Relaxed structures: P21/c SrBiO3(10-1) on Fm-3m SrCl2(110)

2 cells of SrBiO3(10-1) on 3 of SrCl2(110), with [101] along [1-1-2]; the film is strained by +0.6% and −1.5% in the plane and +0.6% along its normal. The learned potential PET-MAD placed the film on the substrate, for up to three pairs of terminations. DFT then relaxed up to 6 Å on each side of the interface, with the rest of the substrate held and the rest of the film rigid, and the same atoms of each slab alone.

The interface (32 Bi, 48 Cl, 96 O and 56 Sr atoms), relaxed in r2SCAN+rVV10:
232
Lattice="4.923 6.9622 0 -9.846 6.9622 0 0 0 56" pbc="T T F"
Cl -0.002 1.791 6.894
Cl -4.925 5.178 6.898
Cl -0.002 5.179 6.898
Cl -4.925 8.754 6.894
Cl -0.002 8.754 6.894
Cl -4.925 12.141 6.898
Sr -2.466 3.483 7.207
Sr 2.457 3.483 7.207
Sr -2.466 10.446 7.207
Sr 0.001 0.003 9.317
Sr -4.922 6.965 9.317
Sr 0.001 6.965 9.317
Cl -7.383 5.247 9.474
Cl -2.46 5.247 9.474
Cl 2.463 5.247 9.474
Cl -7.384 8.681 9.472
Cl -2.461 8.681 9.472
Cl 2.462 8.682 9.472
Cl 0 1.741 11.898
Sr -2.462 3.481 11.898
Sr 2.462 3.481 11.898
Cl -4.923 5.222 11.898
Cl 0 5.222 11.898
Cl -4.923 8.703 11.898
Cl 0 8.703 11.898
Sr -2.462 10.443 11.898
Cl -4.923 12.184 11.898
Sr 0 0 14.359
Cl -2.462 1.74 14.359
Cl -7.385 5.222 14.359
Cl -2.462 5.222 14.359
Cl 2.462 5.222 14.359
Sr -4.923 6.962 14.359
Sr 0 6.962 14.359
Cl -7.384 8.703 14.359
Cl -2.461 8.703 14.359
Cl 0 1.741 16.821
Sr -2.462 3.481 16.821
Sr 2.462 3.481 16.821
Cl -4.923 5.222 16.821
Cl 0 5.222 16.821
Cl -4.923 8.703 16.821
Cl 0 8.703 16.821
Sr -2.462 10.443 16.821
Cl -4.923 12.184 16.821
Sr 0 0 19.282
Cl -2.462 1.74 19.282
Cl -7.384 5.222 19.282
Cl -2.462 5.222 19.282
Cl 2.462 5.222 19.282
Sr -4.923 6.962 19.282
Sr 0 6.962 19.282
Cl -7.384 8.703 19.282
Cl -2.461 8.703 19.282
Cl -4.944 12.175 21.645
Cl -0.041 5.132 21.689
Cl -0.024 8.668 21.654
Sr -7.346 10.464 21.701
Cl 0.093 1.763 21.796
Sr -2.497 3.441 21.769
Cl -4.865 5.179 21.76
Cl -4.988 8.696 21.815
Sr -2.461 10.435 21.824
Cl 2.565 5.106 24.13
Cl -7.535 5.384 24.085
Sr 0.049 6.749 24.089
Sr 4.74 7.026 24.119
Cl 2.278 8.656 24.082
Sr -4.856 6.896 24.163
Cl -2.321 8.55 24.162
Cl -2.423 5.059 24.593
Cl -7.214 8.634 24.95
O 3.92 7.203 26.427
O 0.167 6.724 26.538
O -4.309 7.024 26.484
O 0.908 3.804 26.625
O -1.182 10.741 26.665
Sr 3.316 4.695 27.034
O -4.403 10.004 27.017
Sr -1.832 8.404 27.135
Bi 2.21 8.212 27.224
Bi -2.84 11.737 27.298
Sr -4.024 4.667 27.391
Sr 0.89 1.457 27.485
Bi -0.492 4.928 27.495
Bi -5.47 8.301 27.576
O -1.852 3.254 27.794
O -6.96 6.857 27.941
O -1.992 6.112 28.334
O -6.843 9.649 28.454
O 0.04 9.048 28.754
O -4.943 12.492 28.796
O 2.543 7.447 29.196
O -2.417 11.013 29.317
O 0.328 4.745 29.37
O -4.574 8.081 29.392
O 0.284 1.529 29.829
O -4.588 4.98 29.781
Sr 0.369 6.994 30.347
Bi -0.699 10.164 30.334
Sr -4.603 10.392 30.304
Sr -1.717 3.041 30.404
Bi 1.766 3.267 30.422
Bi -3.151 6.679 30.404
Bi 4.24 6.669 30.356
Sr -6.638 6.487 30.456
O 3.189 4.93 31.03
O -1.735 8.414 30.98
O 0.983 9.541 31.513
O -3.943 13.053 31.548
O -1.887 5.231 31.622
O -6.81 8.712 31.622
O 3.544 7.7 32.08
O -1.379 11.181 32.08
O 0.419 3.52 32.226
O -4.504 7.002 32.226
O 0.667 6.445 32.731
O -4.256 9.926 32.731
Sr 0.772 1.27 33.276
Sr -4.151 4.751 33.276
Bi -0.698 4.926 33.346
Bi -5.621 8.407 33.346
Bi 1.767 8.407 33.346
Bi -3.156 11.888 33.346
Sr 2.758 5.101 33.42
Sr -2.165 8.582 33.42
O -2.061 3.405 33.962
O -6.984 6.886 33.962
O -1.813 6.331 34.471
O -6.736 9.812 34.471
O -0.011 9.115 34.616
O -4.934 12.596 34.616
O 0.486 4.62 35.073
O -4.437 8.102 35.073
O 2.541 7.257 35.205
O -2.382 10.738 35.205
O 0.271 1.502 35.715
O -4.652 4.983 35.715
Bi 1.761 3.186 36.332
Bi -3.162 6.667 36.332
Bi 4.225 6.666 36.334
Sr 0.286 6.831 36.256
Bi -0.698 10.147 36.334
Sr -4.637 10.312 36.256
Sr -1.682 3.02 36.406
Sr -6.605 6.501 36.406
O 3.256 4.867 36.951
O -1.667 8.348 36.951
O 0.987 9.556 37.462
O -3.936 13.037 37.462
O -1.887 5.231 37.593
O -6.81 8.712 37.593
O 3.544 7.7 38.051
O -1.379 11.181 38.051
O 0.419 3.52 38.197
O -4.504 7.002 38.197
O 0.667 6.445 38.702
O -4.256 9.926 38.702
Sr 0.772 1.27 39.247
Sr -4.151 4.751 39.247
Bi -0.698 4.926 39.317
Bi -5.621 8.407 39.317
Bi 1.767 8.407 39.318
Bi -3.156 11.888 39.318
Sr 2.758 5.101 39.392
Sr -2.165 8.582 39.392
O -2.061 3.405 39.933
O -6.984 6.886 39.933
O -1.813 6.331 40.442
O -6.736 9.812 40.442
O -0.011 9.115 40.588
O -4.934 12.596 40.588
O 0.486 4.62 41.044
O -4.437 8.102 41.044
O 2.541 7.257 41.177
O -2.382 10.738 41.177
O 0.271 1.502 41.686
O -4.652 4.983 41.686
Sr 0.285 6.831 42.227
Sr -4.637 10.312 42.227
Bi 1.761 3.186 42.304
Bi -3.162 6.667 42.304
Bi 4.225 6.666 42.305
Bi -0.698 10.147 42.305
Sr -1.682 3.02 42.377
Sr -6.605 6.501 42.377
O 3.256 4.867 42.923
O -1.667 8.348 42.923
O 0.987 9.556 43.433
O -3.936 13.037 43.433
O -1.887 5.231 43.565
O -6.81 8.712 43.565
O 3.544 7.7 44.023
O -1.379 11.181 44.023
O 0.419 3.52 44.169
O -4.504 7.002 44.169
O 0.592 6.484 44.673
O -4.331 9.965 44.673
Sr 0.739 1.285 45.262
Sr -4.184 4.766 45.262
Bi -0.714 4.92 45.308
Sr 2.669 5.024 45.332
Bi -5.637 8.401 45.308
Bi 1.749 8.373 45.281
Sr -2.254 8.505 45.332
Bi -3.174 11.854 45.281
O -2.083 3.39 45.884
O -7.006 6.871 45.884
O -0.082 9.291 46.234
O -5.005 12.772 46.234
O -2.081 6.257 46.372
O -7.004 9.739 46.372
O 0.552 4.61 46.89
O -4.371 8.091 46.89
O 2.703 7.392 47.181
O -2.22 10.873 47.181
O 0.375 1.395 48.032
O -4.548 4.876 48.032
Bi 4.402 6.433 48.132
Bi -0.521 9.914 48.132
Sr -1.677 2.967 48.258
Sr -6.6 6.449 48.258
Bi 2.091 2.955 48.387
Bi -2.832 6.436 48.387
Sr 0.769 6.443 48.552
Sr -4.154 9.924 48.552
O 2.965 5.021 48.762
O -1.958 8.502 48.762
O 1.06 8.96 48.996
O -3.863 12.441 48.996
O -1.336 5.245 49.102
O -6.259 8.727 49.102

The strained slab of P21/c SrBiO3(10-1) alone (32 Bi, 96 O and 32 Sr atoms), relaxed in r2SCAN+rVV10:
160
Lattice="4.923 6.9622 0 -9.846 6.9622 0 0 0 35.84" pbc="T T F"
O 3.714 7.159 6.642
O -1.209 10.639 6.642
O 0.981 3.678 6.755
O -3.942 7.16 6.754
O 0.422 6.663 7.006
O -4.503 10.146 7.006
Sr 3.282 4.779 7.196
Sr -1.64 8.259 7.195
Bi 2.093 8.182 7.349
Bi -2.83 11.663 7.349
Sr 0.834 1.284 7.491
Sr -4.089 4.766 7.491
Bi -0.424 4.842 7.637
Bi -5.346 8.323 7.637
O -1.923 3.343 7.792
O -6.845 6.824 7.791
O -1.908 6.099 8.516
O -6.831 9.58 8.516
O 0.024 9.073 8.87
O -4.898 12.555 8.87
O 2.504 7.532 9.36
O -2.419 11.013 9.36
O 0.319 4.646 9.528
O -4.604 8.128 9.528
O 0.291 1.529 9.851
O -4.632 5.01 9.851
Bi 4.223 6.691 10.441
Sr 0.322 6.95 10.414
Bi -0.7 10.172 10.441
Sr -4.601 10.432 10.414
Sr -1.734 3.049 10.469
Bi 1.773 3.217 10.481
Sr -6.656 6.53 10.469
Bi -3.15 6.698 10.481
O 3.186 4.94 11.081
O -1.737 8.421 11.081
O 0.982 9.583 11.621
O -3.941 13.064 11.621
O -1.886 5.235 11.707
O -6.809 8.716 11.707
O 3.545 7.705 12.165
O -1.378 11.186 12.165
O 0.419 3.525 12.311
O -4.504 7.006 12.311
O 0.668 6.449 12.816
O -4.255 9.93 12.816
Sr 0.772 1.274 13.361
Sr -4.151 4.755 13.361
Bi -0.697 4.931 13.431
Bi -5.62 8.412 13.431
Bi 1.767 8.411 13.432
Bi -3.156 11.893 13.432
Sr 2.759 5.106 13.506
Sr -2.164 8.587 13.506
O -2.06 3.409 14.047
O -6.983 6.891 14.047
O -1.812 6.336 14.556
O -6.735 9.817 14.556
O -0.01 9.12 14.702
O -4.933 12.601 14.702
O 0.487 4.625 15.158
O -4.436 8.106 15.158
O 2.542 7.262 15.291
O -2.381 10.743 15.291
O 0.272 1.506 15.8
O -4.651 4.988 15.8
Sr 0.286 6.835 16.341
Sr -4.637 10.316 16.341
Bi 1.762 3.19 16.418
Bi -3.161 6.671 16.418
Bi 4.226 6.67 16.419
Bi -0.697 10.151 16.419
Sr -1.681 3.025 16.491
Sr -6.604 6.506 16.491
O 3.257 4.871 17.037
O -1.666 8.352 17.037
O 0.988 9.56 17.547
O -3.935 13.042 17.547
O -1.886 5.235 17.679
O -6.809 8.716 17.679
O 3.545 7.705 18.137
O -1.378 11.186 18.137
O 0.419 3.525 18.283
O -4.504 7.006 18.283
O 0.668 6.449 18.788
O -4.255 9.93 18.788
Sr 0.772 1.274 19.333
Sr -4.151 4.755 19.333
Bi -0.697 4.931 19.403
Bi -5.62 8.412 19.403
Bi 1.767 8.411 19.403
Bi -3.156 11.893 19.403
Sr 2.759 5.106 19.477
Sr -2.164 8.587 19.477
O -2.06 3.409 20.019
O -6.983 6.891 20.019
O -1.812 6.336 20.527
O -6.735 9.817 20.527
O -0.01 9.12 20.673
O -4.933 12.601 20.673
O 0.487 4.625 21.13
O -4.436 8.106 21.13
O 2.542 7.262 21.262
O -2.381 10.743 21.262
O 0.272 1.506 21.772
O -4.651 4.987 21.772
Sr 0.286 6.835 22.313
Sr -4.637 10.316 22.313
Bi 1.762 3.19 22.389
Bi -3.161 6.671 22.389
Bi 4.226 6.67 22.391
Bi -0.697 10.151 22.391
Sr -1.681 3.025 22.462
Sr -6.604 6.506 22.462
O 3.257 4.871 23.008
O -1.666 8.352 23.008
O 0.988 9.56 23.518
O -3.935 13.041 23.518
O -1.886 5.235 23.65
O -6.809 8.716 23.65
O 3.545 7.705 24.108
O -1.378 11.186 24.108
O 0.419 3.525 24.254
O -4.504 7.006 24.254
O 0.593 6.488 24.758
O -4.33 9.969 24.758
Sr 0.74 1.29 25.348
Sr -4.183 4.771 25.348
Bi -0.713 4.924 25.394
Sr 2.67 5.029 25.417
Bi -5.636 8.405 25.394
Bi 1.75 8.377 25.366
Sr -2.253 8.51 25.417
Bi -3.173 11.858 25.366
O -2.082 3.394 25.97
O -7.005 6.876 25.97
O -0.081 9.295 26.319
O -5.004 12.776 26.319
O -2.08 6.262 26.457
O -7.003 9.743 26.457
O 0.552 4.614 26.975
O -4.371 8.095 26.975
O 2.703 7.396 27.267
O -2.219 10.877 27.267
O 0.376 1.399 28.117
O -4.547 4.88 28.117
Bi 4.403 6.437 28.218
Bi -0.52 9.918 28.218
Sr -1.676 2.972 28.344
Sr -6.599 6.453 28.344
Bi 2.091 2.96 28.473
Bi -2.832 6.441 28.473
Sr 0.77 6.447 28.637
Sr -4.154 9.928 28.637
O 2.966 5.025 28.848
O -1.957 8.507 28.848
O 1.061 8.964 29.082
O -3.862 12.445 29.082
O -1.336 5.25 29.187
O -6.259 8.731 29.187

The interface (32 Bi, 48 Cl, 96 O and 56 Sr atoms), relaxed in r2SCAN+rVV10:
232
Lattice="4.923 6.9622 0 -9.846 6.9622 0 0 0 57.6" pbc="T T F"
Cl -0.002 1.791 7.272
Cl -4.925 5.178 7.277
Cl -0.002 5.179 7.277
Cl -4.925 8.754 7.272
Cl -0.002 8.754 7.272
Cl -4.925 12.141 7.277
Sr -2.466 3.483 7.586
Sr 2.457 3.483 7.586
Sr -2.466 10.446 7.586
Sr 0.001 0.003 9.696
Sr -4.922 6.965 9.696
Sr 0.001 6.965 9.696
Cl -7.383 5.247 9.853
Cl -2.46 5.247 9.853
Cl 2.463 5.247 9.853
Cl -7.384 8.681 9.851
Cl -2.461 8.681 9.851
Cl 2.462 8.682 9.851
Cl 0 1.741 12.276
Sr -2.462 3.481 12.276
Sr 2.462 3.481 12.276
Cl -4.923 5.222 12.276
Cl 0 5.222 12.276
Cl -4.923 8.703 12.276
Cl 0 8.703 12.276
Sr -2.462 10.443 12.276
Cl -4.923 12.184 12.276
Sr 0 0 14.738
Cl -2.462 1.74 14.738
Cl -7.385 5.222 14.738
Cl -2.462 5.222 14.738
Cl 2.462 5.222 14.738
Sr -4.923 6.962 14.738
Sr 0 6.962 14.738
Cl -7.384 8.703 14.738
Cl -2.461 8.703 14.738
Cl 0 1.741 17.199
Sr -2.462 3.481 17.199
Sr 2.462 3.481 17.199
Cl -4.923 5.222 17.199
Cl 0 5.222 17.199
Cl -4.923 8.703 17.199
Cl 0 8.703 17.199
Sr -2.462 10.443 17.199
Cl -4.923 12.184 17.199
Sr 0 0 19.661
Cl -2.462 1.74 19.661
Cl -7.384 5.222 19.661
Cl -2.462 5.222 19.661
Cl 2.462 5.222 19.661
Sr -4.923 6.962 19.661
Sr 0 6.962 19.661
Cl -7.384 8.703 19.661
Cl -2.461 8.703 19.661
Cl -0.103 1.97 21.926
Sr -2.323 10.425 22.045
Cl -0.07 5.238 22.132
Cl 0.063 8.676 22.059
Sr -2.628 3.649 22.189
Cl -5.062 5.333 22.176
Sr -7.334 10.483 22.187
Cl -4.739 12.263 22.16
Cl -4.772 8.811 22.276
Sr -0.358 0.323 24.166
Cl 2.49 5.366 24.465
Cl -7.503 8.581 24.477
Cl -2.684 5.546 24.579
Sr -0.018 6.865 24.563
Cl -2.655 1.991 24.83
Cl -1.851 9.404 24.784
Sr -4.365 7.92 25.135
Cl -3.873 12.96 26.165
O -0.264 6.053 26.805
O -5.221 9.32 26.861
O -2.762 7.583 27.265
O 2.232 3.983 27.455
Sr -7.509 8.52 27.547
Sr -2.575 5.09 27.553
O -5.384 6.69 27.829
Sr -5.395 11.492 28.106
Bi -1.869 1.52 28.192
O -0.68 3.425 28.151
Sr -0.532 8.15 28.211
Bi -6.715 4.988 28.285
Bi 0.72 4.975 28.282
Bi -4.224 8.393 28.415
O -3.459 2.808 28.633
O 1.574 6.819 28.849
O -3.339 10.224 28.913
O -8.006 6.388 29.166
O -1.156 5.817 29.495
O -6.068 9.096 29.541
O -1.096 1.208 30.115
O 1.288 4.223 30.249
O -5.908 4.664 30.19
O -3.678 7.56 30.275
O -5.79 12.006 30.534
O -0.925 8.584 30.605
Bi -4.402 3.327 31.116
Sr -0.885 3.465 31.098
Bi -9.342 6.811 31.08
Sr -5.943 6.943 31.137
Bi -1.885 6.778 31.206
Bi -6.831 10.275 31.171
Sr 2.032 6.608 31.29
Sr -2.911 10.095 31.328
O -7.909 8.555 31.737
O -2.874 5.011 31.768
O -0.221 6.229 32.361
O 1.846 8.846 32.422
O -5.189 9.672 32.359
O -3.077 12.327 32.422
O 2.354 4.353 32.88
O -2.569 7.834 32.88
O 4.151 7.135 33.026
O -0.772 10.617 33.026
O -0.524 3.098 33.531
O -5.447 6.579 33.531
Bi -1.888 1.579 34.146
Bi -6.811 5.06 34.146
Bi 0.576 5.06 34.146
Sr -0.419 8.366 34.076
Bi -4.347 8.541 34.146
Sr -5.342 11.847 34.076
Sr -3.355 5.235 34.22
Sr -8.278 8.716 34.22
O 1.671 7.02 34.762
O -3.252 10.501 34.762
O -3.003 2.984 35.27
O -7.926 6.465 35.27
O -1.201 5.768 35.416
O -6.125 9.249 35.416
O -0.705 1.273 35.873
O -5.628 4.754 35.873
O 1.35 3.91 36.005
O -3.573 7.391 36.005
O -0.92 8.598 36.515
O -5.843 12.079 36.515
Bi -4.352 3.32 37.132
Sr -0.905 3.483 37.056
Bi -9.275 6.801 37.132
Bi -1.889 6.8 37.134
Sr -5.828 6.964 37.056
Bi -6.812 10.281 37.134
Sr 2.05 6.635 37.205
Sr -2.873 10.116 37.205
O -2.858 5 37.751
O -7.781 8.482 37.751
O -0.204 6.209 38.261
O -5.127 9.69 38.261
O 1.846 8.846 38.393
O -3.078 12.327 38.393
O 2.354 4.353 38.851
O -2.569 7.834 38.851
O 4.151 7.135 38.997
O -0.772 10.616 38.997
O -0.524 3.098 39.502
O -5.447 6.579 39.502
Sr -0.419 8.366 40.047
Sr -5.342 11.847 40.047
Bi -1.888 1.579 40.117
Bi -6.811 5.06 40.117
Bi 0.576 5.06 40.118
Bi -4.347 8.541 40.118
Sr -3.355 5.235 40.192
Sr -8.278 8.716 40.192
O 1.671 7.02 40.733
O -3.252 10.501 40.733
O -3.003 2.984 41.242
O -7.926 6.465 41.242
O -1.202 5.768 41.388
O -6.125 9.249 41.388
O -0.705 1.273 41.844
O -5.628 4.754 41.844
O 1.35 3.91 41.977
O -3.573 7.391 41.977
O -0.92 8.598 42.486
O -5.843 12.079 42.486
Sr -0.905 3.483 43.027
Sr -5.828 6.964 43.027
Bi -4.352 3.32 43.103
Bi -9.275 6.801 43.103
Bi -1.889 6.8 43.105
Bi -6.812 10.281 43.105
Sr 2.05 6.635 43.177
Sr -2.873 10.116 43.177
O -2.858 5 43.722
O -7.781 8.482 43.722
O -0.204 6.209 44.233
O -5.127 9.69 44.233
O 1.846 8.846 44.365
O -3.078 12.327 44.365
O 2.354 4.353 44.822
O -2.569 7.834 44.822
O 4.151 7.135 44.969
O -0.772 10.616 44.969
O -0.589 3.152 45.487
O -5.512 6.633 45.487
Sr -0.41 8.405 46.015
Sr -5.333 11.886 46.015
Bi -1.879 1.578 46.074
Bi -6.802 5.059 46.074
Bi 0.521 5.119 46.123
Bi -4.402 8.6 46.123
Sr -3.357 5.199 46.169
Sr -8.28 8.68 46.169
O 1.737 6.969 46.674
O -3.186 10.45 46.674
O -3.3 2.873 47.018
O -8.223 6.354 47.018
O -1.267 6.208 47.065
O -6.19 9.689 47.065
O -0.58 1.292 47.679
O -5.503 4.774 47.679
O -0.711 8.737 48.433
O -5.634 12.218 48.433
O 1.385 4.204 48.691
O -3.538 7.685 48.691
Bi -4.156 3.18 49.005
Bi -9.079 6.661 49.005
O -2.669 4.694 49.09
Bi -1.743 6.689 49.054
Sr 2.328 6.691 49.103
O -7.592 8.175 49.09
Bi -6.666 10.17 49.054
Sr -2.595 10.172 49.103
Sr -0.716 2.853 49.555
Sr -5.639 6.334 49.555
O 1.995 8.876 49.937
O -2.928 12.357 49.937
O -0.502 0.539 50.318
O -5.425 4.021 50.318

The strained slab of P21/c SrBiO3(10-1) alone (32 Bi, 96 O and 32 Sr atoms), relaxed in r2SCAN+rVV10:
160
Lattice="4.923 6.9622 0 -9.846 6.9622 0 0 0 38.4" pbc="T T F"
O -0.308 5.812 7.495
O -5.231 9.293 7.495
O 2.329 3.916 7.923
O -2.593 7.398 7.923
Sr -2.463 4.994 8.288
Sr -7.385 8.474 8.288
Bi -1.756 1.399 8.793
Bi 0.826 4.839 8.835
Bi -6.679 4.88 8.794
Sr -0.395 7.966 8.778
Bi -4.097 8.321 8.836
Sr -5.319 11.447 8.779
O -0.578 3.271 8.896
O -5.5 6.752 8.895
O -3.374 2.679 9.06
O -8.297 6.16 9.062
O 1.7 6.692 9.391
O -3.224 10.174 9.392
O -1.115 5.749 10.191
O -6.038 9.23 10.191
O -1.137 1.168 10.78
O 1.33 4.197 10.83
O -6.06 4.649 10.78
O -3.593 7.679 10.83
O -0.835 8.55 11.203
O -5.758 12.031 11.203
Bi -4.46 3.337 11.744
Sr -0.899 3.488 11.659
Bi -9.383 6.818 11.744
Sr -5.822 6.969 11.659
Sr 1.972 6.596 11.849
Bi -1.893 6.788 11.796
Sr -2.951 10.078 11.85
Bi -6.816 10.268 11.796
O -2.948 5.046 12.351
O -7.871 8.527 12.351
O -0.246 6.22 12.988
O 1.845 8.848 13.007
O -5.17 9.701 12.988
O -3.078 12.329 13.007
O 2.353 4.355 13.465
O -2.57 7.836 13.465
O 4.15 7.137 13.611
O -0.773 10.618 13.611
O -0.524 3.099 14.116
O -5.447 6.58 14.116
Bi -1.889 1.581 14.731
Bi -6.812 5.062 14.731
Bi 0.575 5.062 14.731
Sr -0.42 8.368 14.661
Bi -4.348 8.543 14.731
Sr -5.343 11.849 14.661
Sr -3.356 5.237 14.805
Sr -8.279 8.718 14.805
O 1.671 7.022 15.347
O -3.252 10.503 15.347
O -3.004 2.986 15.855
O -7.927 6.467 15.855
O -1.202 5.77 16.001
O -6.125 9.251 16.001
O -0.705 1.275 16.458
O -5.628 4.756 16.458
O 1.35 3.912 16.59
O -3.573 7.393 16.59
O -0.92 8.6 17.1
O -5.843 12.081 17.1
Sr -0.906 3.485 17.641
Sr -5.829 6.966 17.641
Bi -4.353 3.321 17.717
Bi -9.276 6.803 17.717
Bi -1.889 6.802 17.719
Bi -6.812 10.283 17.719
Sr 2.05 6.637 17.791
Sr -2.873 10.118 17.791
O -2.858 5.002 18.336
O -7.781 8.483 18.336
O -0.204 6.211 18.847
O -5.127 9.692 18.847
O 1.845 8.848 18.978
O -3.078 12.329 18.978
O 2.353 4.355 19.436
O -2.57 7.836 19.436
O 4.15 7.137 19.582
O -0.773 10.618 19.582
O -0.524 3.099 20.087
O -5.447 6.58 20.087
Sr -0.42 8.368 20.632
Sr -5.343 11.849 20.632
Bi -1.889 1.581 20.702
Bi -6.812 5.062 20.702
Bi 0.575 5.062 20.703
Bi -4.348 8.543 20.703
Sr -3.356 5.237 20.777
Sr -8.279 8.718 20.777
O 1.671 7.022 21.318
O -3.252 10.503 21.318
O -3.004 2.986 21.827
O -7.927 6.467 21.827
O -1.202 5.77 21.973
O -6.125 9.251 21.973
O -0.705 1.275 22.429
O -5.628 4.756 22.429
O 1.35 3.912 22.562
O -3.573 7.393 22.562
O -0.92 8.6 23.071
O -5.843 12.081 23.071
Sr -0.906 3.485 23.612
Sr -5.829 6.966 23.612
Bi -4.353 3.321 23.689
Bi -9.276 6.802 23.689
Bi -1.889 6.802 23.69
Bi -6.812 10.283 23.69
Sr 2.05 6.637 23.762
Sr -2.874 10.118 23.762
O -2.858 5.002 24.308
O -7.781 8.483 24.308
O -0.204 6.211 24.818
O -5.127 9.692 24.818
O 1.845 8.848 24.95
O -3.078 12.329 24.95
O 2.353 4.355 25.407
O -2.57 7.836 25.407
O 4.15 7.137 25.554
O -0.773 10.618 25.554
O -0.589 3.154 26.072
O -5.512 6.635 26.072
Sr -0.411 8.407 26.6
Sr -5.334 11.888 26.6
Bi -1.88 1.579 26.659
Bi -6.803 5.061 26.659
Bi 0.521 5.12 26.709
Bi -4.402 8.601 26.709
Sr -3.357 5.201 26.754
Sr -8.28 8.682 26.754
O 1.737 6.971 27.26
O -3.186 10.452 27.26
O -3.3 2.875 27.604
O -8.223 6.356 27.604
O -1.267 6.21 27.65
O -6.19 9.691 27.65
O -0.58 1.294 28.265
O -5.503 4.775 28.265
O -0.711 8.739 29.018
O -5.634 12.22 29.018
O 1.384 4.205 29.277
O -3.539 7.686 29.277
Bi -4.157 3.182 29.59
Bi -9.08 6.663 29.59
Bi -1.744 6.691 29.64
Bi -6.667 10.172 29.64
O -2.67 4.696 29.675
Sr 2.328 6.693 29.689
O -7.593 8.177 29.675
Sr -2.595 10.174 29.689
Sr -0.717 2.854 30.14
Sr -5.64 6.335 30.14
O 1.995 8.878 30.522
O -2.928 12.359 30.522
O -0.502 0.541 30.903
O -5.425 4.022 30.903
